Relaxed structures: F-43m GaP(110) on P-3m1 MgAl2C2(10-11)

5 cells of GaP(110) on 5 of MgAl2C2(10-11), with [1-12] along [2-1-1-3]; the film is strained by +3.9% and +0.1% in the plane and −0.9% along its normal. The learned potential PET-MAD placed the film on the substrate, for up to three pairs of terminations. DFT then relaxed up to 6 Å on each side of the interface, with the rest of the substrate held and the rest of the film rigid, and the same atoms of each slab alone.

The interface (70 Al, 70 C, 50 Ga, 35 Mg and 50 P atoms), relaxed in r2SCAN+rVV10:
275
Lattice="1.6831 6.4559 0 -15.148 6.4559 0 0 0 50.4" pbc="T T F"
Al -3.369 2.27 6.899
Al -0.003 2.27 6.899
Al -11.785 8.726 6.899
Al -8.418 8.726 6.899
Al -5.052 8.726 6.899
C -5.051 3.175 7.34
C -1.684 3.175 7.34
C -13.466 9.631 7.34
C -10.1 9.631 7.34
C -6.734 9.631 7.34
Mg -10.096 5.127 7.476
Mg -6.73 5.127 7.476
Mg -3.364 5.127 7.476
Mg 0.002 5.127 7.476
Mg -11.779 11.582 7.476
C -0.002 0.401 7.714
C -11.783 6.857 7.714
C -8.417 6.857 7.714
C -5.051 6.857 7.714
C -1.685 6.857 7.714
Al -1.686 1.175 8.423
Al -13.467 7.631 8.423
Al -10.101 7.631 8.423
Al -6.735 7.631 8.423
Al -3.369 7.631 8.423
Al -8.416 3.653 9.3
Al -5.05 3.653 9.3
Al -1.683 3.653 9.3
Al -13.465 10.109 9.3
Al -10.099 10.109 9.3
C -10.098 4.504 9.979
C -6.732 4.504 9.979
C -3.366 4.504 9.979
C 0 4.504 9.979
C -11.781 10.96 9.979
Mg -11.783 6.33 10.185
Mg -8.417 6.33 10.185
Mg -5.051 6.33 10.185
Mg -1.684 6.33 10.185
Mg -13.466 12.786 10.185
C -1.683 1.69 10.356
C -13.465 8.146 10.356
C -10.099 8.146 10.356
C -6.732 8.146 10.356
C -3.366 8.146 10.356
Al -3.367 2.558 10.98
Al -0.001 2.558 10.98
Al -11.782 9.014 10.98
Al -8.416 9.014 10.98
Al -5.05 9.014 10.98
Al -10.099 4.968 11.937
Al -6.732 4.968 11.937
Al -3.366 4.968 11.937
Al 0 4.968 11.937
Al -11.782 11.424 11.937
C -11.782 5.821 12.594
C -8.415 5.821 12.594
C -5.049 5.821 12.594
C -1.683 5.821 12.594
C -13.465 12.277 12.594
Mg -1.683 1.19 12.759
Mg -13.465 7.646 12.759
Mg -10.099 7.646 12.759
Mg -6.732 7.646 12.759
Mg -3.366 7.646 12.759
C -6.732 3.015 12.925
C -3.366 3.015 12.925
C 0 3.015 12.925
C -11.782 9.471 12.925
C -8.415 9.471 12.925
Al -8.415 3.869 13.582
Al -5.049 3.869 13.582
Al -1.683 3.869 13.582
Al -13.465 10.325 13.582
Al -10.099 10.325 13.582
Al -11.782 6.285 14.538
Al -8.415 6.284 14.538
Al -5.049 6.285 14.538
Al -1.683 6.285 14.538
Al -13.465 12.741 14.538
C -13.465 7.138 15.195
C -10.099 7.138 15.195
C -6.732 7.138 15.195
C -3.366 7.138 15.195
C 0 7.138 15.195
Mg -3.366 2.507 15.36
Mg 0 2.507 15.36
Mg -11.782 8.963 15.36
Mg -8.415 8.963 15.36
Mg -5.049 8.963 15.36
C -8.415 4.332 15.526
C -5.049 4.332 15.526
C -1.683 4.332 15.526
C -13.465 10.788 15.526
C -10.099 10.788 15.526
Al -10.099 5.185 16.183
Al -6.732 5.185 16.183
Al -3.366 5.185 16.183
Al 0 5.185 16.183
Al -11.782 11.641 16.183
Al -1.683 1.145 17.139
Al -13.465 7.601 17.139
Al -10.099 7.601 17.139
Al -6.732 7.601 17.139
Al -3.366 7.601 17.139
C -3.366 1.998 17.796
C 0 1.998 17.796
C -11.782 8.454 17.796
C -8.415 8.454 17.796
C -5.049 8.454 17.796
Mg -8.416 3.823 17.962
Mg -5.049 3.823 17.962
Mg -1.683 3.823 17.962
Mg -13.465 10.279 17.962
Mg -10.099 10.279 17.962
C -10.099 5.648 18.127
C -6.732 5.648 18.127
C -3.366 5.648 18.127
C 0 5.648 18.127
C -11.782 12.104 18.127
Al -0.005 0.036 18.797
Al -11.784 6.503 18.79
Al -8.411 6.499 18.794
Al -5.056 6.516 18.775
Al -1.672 6.501 18.784
Al -11.796 8.919 19.735
Al -8.411 8.932 19.73
Al -3.383 2.429 19.798
Al -0.023 2.448 19.77
Al -5.003 8.919 19.777
C -10.108 9.776 20.34
C -6.699 9.776 20.336
Mg -3.347 5.113 20.43
C -13.493 9.769 20.393
C -1.727 3.313 20.494
C -5.005 3.359 20.49
Mg -6.635 5.134 20.576
Mg -0.057 5.077 20.621
Mg -10.102 5.184 20.553
Mg -11.828 11.592 20.575
C 0.001 0.507 20.735
C -11.772 7 20.721
C -8.42 6.995 20.72
C -5.049 6.962 20.722
C -1.701 6.91 20.755
Al -1.688 1.312 21.427
Al -13.453 7.812 21.408
Al -6.742 7.825 21.384
Al -10.093 7.858 21.395
Al -3.385 7.725 21.511
Al -8.413 3.856 22.257
Al -10.097 10.319 22.258
Al -13.457 10.22 22.361
Al -1.704 3.663 22.548
Al -4.963 3.775 22.544
C -10.099 4.718 22.834
C -11.782 11.12 22.925
C -6.728 4.639 22.977
C 0.015 4.52 23.118
Mg -11.807 6.382 23.172
Mg -8.55 6.439 23.212
Mg -13.404 12.756 23.192
C -10.046 8.405 23.347
C -6.78 8.377 23.297
C -1.653 1.722 23.353
Mg -1.432 6.214 23.356
C -13.375 8.292 23.356
C -3.429 8.299 23.379
Mg -5.433 6.449 23.511
C -3.301 4.417 23.623
Al -5.106 9.183 23.907
Al -11.723 9.299 23.947
Al -8.387 9.379 23.867
Al 0.056 2.603 24.026
Al -3.372 2.348 24.166
Ga -3.42 5.113 25.551
P -1.921 7.073 26.049
P -9.372 4.288 26.11
P -5.66 5.77 26.066
Ga -7.006 3.858 26.243
P 0.088 1.783 26.292
P -11.367 9.462 26.321
Ga 0.248 6.488 26.538
Ga -12.846 7.74 26.666
Ga -9.098 8.993 26.681
P -2.822 3.789 27.854
Ga -4.127 1.815 28.055
P 0.882 4.931 28.134
Ga -9.865 5.494 28.085
Ga -6.016 6.893 28.05
P -8.423 7.382 28.146
P -4.757 8.88 28.066
Ga -0.592 3.072 28.155
P -12.187 6.147 28.167
Ga -11.974 10.776 28.167
Ga -3.291 4.944 29.91
P 0.063 1.733 30.006
Ga -6.974 3.674 29.99
P -9.327 4.261 30.019
P -5.609 5.608 29.999
Ga 0.354 6.278 30.038
P -1.947 6.918 29.967
Ga -12.76 7.546 30.033
Ga -9.018 8.792 30.003
P -11.36 9.446 30.017
Ga -0.442 3.014 31.904
P -2.774 3.651 31.903
P 0.929 4.943 31.903
Ga -9.868 5.597 31.904
P -12.199 6.234 31.903
Ga -6.165 6.888 31.904
P -8.496 7.525 31.903
Ga -2.462 8.179 31.904
P -4.794 8.816 31.903
Ga -11.887 10.761 31.904
P 0.087 1.714 33.808
Ga -7.006 3.66 33.809
P -9.338 4.297 33.808
Ga -3.304 4.951 33.809
P -5.635 5.588 33.808
Ga 0.399 6.242 33.809
P -1.932 6.879 33.808
Ga -12.729 7.533 33.809
Ga -9.026 8.825 33.809
P -11.358 9.462 33.808
Ga -0.442 3.014 35.713
P -2.774 3.651 35.712
P 0.929 4.943 35.712
Ga -9.868 5.597 35.713
P -12.199 6.234 35.712
Ga -6.165 6.888 35.713
P -8.496 7.525 35.712
Ga -2.462 8.179 35.713
P -4.794 8.816 35.712
Ga -11.887 10.761 35.713
P 0.087 1.714 37.617
Ga -7.006 3.66 37.618
P -9.338 4.297 37.617
Ga -3.304 4.951 37.618
P -5.635 5.588 37.617
Ga 0.399 6.242 37.618
P -1.932 6.879 37.617
Ga -12.729 7.533 37.618
Ga -9.026 8.825 37.618
P -11.358 9.462 37.617
Ga -0.449 3.024 39.5
P -2.779 3.67 39.53
P 0.924 4.961 39.53
Ga -9.875 5.607 39.5
P -12.204 6.252 39.53
Ga -6.172 6.898 39.5
P -8.502 7.543 39.53
Ga -2.469 8.189 39.5
P -4.799 8.835 39.53
Ga -11.895 10.772 39.5
P 0.095 1.708 41.416
P -9.331 4.29 41.416
P -5.628 5.581 41.416
P -1.925 6.873 41.416
P -11.35 9.455 41.416
Ga -7.003 3.66 41.485
Ga -3.3 4.951 41.485
Ga 0.403 6.242 41.485
Ga -12.725 7.534 41.485
Ga -9.023 8.825 41.485
Ga -4.282 2.074 42.91
Ga -0.58 3.365 42.91
Ga -10.005 5.948 42.91
Ga -6.302 7.239 42.91
Ga -12.025 11.112 42.91
P -2.81 3.78 43.495
P 0.893 5.071 43.495
P -12.235 6.362 43.495
P -8.533 7.653 43.495
P -4.83 8.944 43.495

The strained slab of F-43m GaP(110) alone (50 Ga and 50 P atoms), relaxed in r2SCAN+rVV10:
100
Lattice="1.6831 6.4559 0 -15.148 6.4559 0 0 0 30.72" pbc="T T F"
P 0.048 1.844 6.622
P -9.378 4.425 6.622
P -5.675 5.715 6.622
P -1.971 7.007 6.623
P -11.397 9.59 6.623
Ga -7.148 4.018 7.219
Ga -3.445 5.309 7.219
Ga 0.259 6.601 7.219
Ga -12.871 7.892 7.22
Ga -9.167 9.183 7.219
Ga -0.443 3.013 8.629
Ga -9.868 5.595 8.629
Ga -6.165 6.886 8.628
Ga -2.463 8.177 8.629
Ga -11.888 10.76 8.629
P -2.769 3.643 8.699
P 0.934 4.935 8.699
P -12.193 6.226 8.7
P -8.491 7.517 8.7
P -4.788 8.808 8.7
P 0.076 1.734 10.587
Ga -7.018 3.672 10.618
P -9.349 4.317 10.587
Ga -3.316 4.963 10.617
P -5.646 5.608 10.587
Ga 0.387 6.254 10.617
P -1.943 6.899 10.587
Ga -12.741 7.545 10.618
Ga -9.038 8.837 10.618
P -11.369 9.481 10.587
Ga -0.448 3.015 12.506
P -2.779 3.652 12.505
P 0.924 4.943 12.505
Ga -9.873 5.597 12.506
P -12.204 6.234 12.505
Ga -6.17 6.888 12.506
P -8.502 7.526 12.505
Ga -2.467 8.18 12.506
P -4.799 8.817 12.505
Ga -11.893 10.762 12.506
P 0.082 1.715 14.41
Ga -7.012 3.66 14.41
P -9.343 4.298 14.41
Ga -3.309 4.952 14.41
P -5.64 5.589 14.41
Ga 0.394 6.243 14.41
P -1.937 6.88 14.41
Ga -12.734 7.534 14.41
Ga -9.031 8.825 14.41
P -11.363 9.462 14.41
Ga -0.448 3.015 16.315
P -2.779 3.652 16.314
P 0.924 4.943 16.314
Ga -9.873 5.597 16.315
P -12.204 6.234 16.314
Ga -6.17 6.888 16.315
P -8.502 7.526 16.314
Ga -2.467 8.18 16.315
P -4.799 8.817 16.314
Ga -11.893 10.762 16.315
P 0.082 1.715 18.219
Ga -7.012 3.66 18.22
P -9.343 4.298 18.219
Ga -3.309 4.952 18.22
P -5.64 5.589 18.219
Ga 0.394 6.243 18.22
P -1.937 6.88 18.219
Ga -12.734 7.534 18.22
Ga -9.031 8.825 18.22
P -11.363 9.462 18.219
Ga -0.454 3.025 20.102
P -2.784 3.67 20.132
P 0.919 4.962 20.132
Ga -9.88 5.607 20.102
P -12.21 6.253 20.132
Ga -6.177 6.899 20.102
P -8.507 7.544 20.132
Ga -2.474 8.19 20.102
P -4.804 8.835 20.132
Ga -11.9 10.772 20.102
P 0.09 1.709 22.018
P -9.336 4.291 22.018
P -5.633 5.582 22.018
P -1.93 6.873 22.018
P -11.355 9.456 22.018
Ga -7.008 3.661 22.087
Ga -3.305 4.952 22.087
Ga 0.398 6.243 22.087
Ga -12.73 7.534 22.087
Ga -9.028 8.825 22.087
Ga -4.288 2.075 23.512
Ga -0.585 3.366 23.512
Ga -10.01 5.948 23.512
Ga -6.307 7.24 23.512
Ga -12.03 11.113 23.512
P -2.815 3.78 24.097
P 0.888 5.071 24.097
P -12.241 6.363 24.097
P -8.538 7.654 24.097
P -4.835 8.945 24.097
